Relaxed crystal structures

CaY6S8 (Fm-3m), relaxed in r2SCAN:
{"group": "Fm-3m", "cell": {"a": 11.048}, "sites": [["Ca", "4a", 0, 0, 0], ["Y", "24d", 0, 0.25, 0.25], ["S", "8c", 0.25, 0.25, 0.25], ["S", "24e", 0.2509, 0, 0]]}

Pd3S8 (P-1), relaxed in r2SCAN:
{"group": "P-1", "cell": {"a": 6.367, "b": 5.66, "c": 5.691, "alpha": 90.23, "beta": 92.24, "gamma": 91.88}, "sites": [["Pd", "1g", 0, 0.5, 0.5], ["Pd", "1f", 0.5, 0, 0.5], ["Pd", "1e", 0.5, 0.5, 0], ["S", "2i", 0.4078, 0.3934, 0.3907], ["S", "2i", 0.0957, 0.5986, 0.9003], ["S", "2i", 0.5942, 0.9024, 0.1082], ["S", "2i", 0.914, 0.1001, 0.6033]]}

LiY6S8 (Fm-3m), relaxed in r2SCAN:
{"group": "Fm-3m", "cell": {"a": 10.977}, "sites": [["Li", "4a", 0, 0, 0], ["Y", "24d", 0, 0.25, 0.25], ["S", "8c", 0.25, 0.25, 0.25], ["S", "24e", 0.245, 0, 0]]}

TlY4S3 (P63/mmc), relaxed in r2SCAN:
{"group": "P6_3/mmc", "cell": {"a": 3.881, "c": 28.434}, "sites": [["Tl", "2c", "1/3", "2/3", 0.25], ["Y", "4e", 0, 0, 0.1684], ["Y", "4f", "1/3", "2/3", 0.0579], ["S", "2a", 0, 0, 0], ["S", "4f", "1/3", "2/3", 0.6136]]}
